Relaxed structures: GaAs/CdS on In0.1875Ga0.8125As(110)

Each layer is strained to the substrate's lattice, and an alloy is one quasirandom cell.

Bulk GaAs, strained in its (110) plane (GaAs), relaxed in r2SCAN+rVV10:
{"group": "Imm2", "cell": {"a": 3.967, "b": 4.054, "c": 5.733}, "sites": [["As", "2b", 0, 0.5, 0.4987], ["Ga", "2a", 0, 0, 0.2513]]}

A superlattice of the two layers (8 As, 8 Cd, 8 Ga and 8 S atoms), relaxed in r2SCAN:
32
Lattice="4.0538 0 0 0 5.733 0 0 0 32.8642" pbc="T T T"
Ga 0 0.101 1.022
As 2.027 4.466 1.013
As 0 1.636 2.944
Ga 2.027 3.053 2.991
Ga 0 0.187 4.936
As 2.027 4.501 4.972
As 0 1.641 6.924
Ga 2.027 3.06 6.959
Ga 0 0.193 8.909
As 2.027 4.507 8.944
As 0 1.635 10.895
Ga 2.027 3.054 10.933
Ga 0 0.187 12.877
As 2.027 4.504 12.924
Ga 2.027 2.968 14.844
As 0 1.601 14.855
S 2.027 4.121 16.882
Cd 0 5.693 16.856
Cd 2.027 2.694 19.01
S 0 1.197 19.075
S 2.027 4.058 21.146
Cd 0 5.562 21.199
S 0 1.194 23.32
Cd 2.027 2.699 23.278
S 2.027 4.061 25.411
Cd 0 5.566 25.452
Cd 2.027 2.695 27.532
S 0 1.191 27.585
S 2.027 4.063 29.656
Cd 0 5.56 29.721
S 0 1.254 31.849
Cd 2.027 2.826 31.876
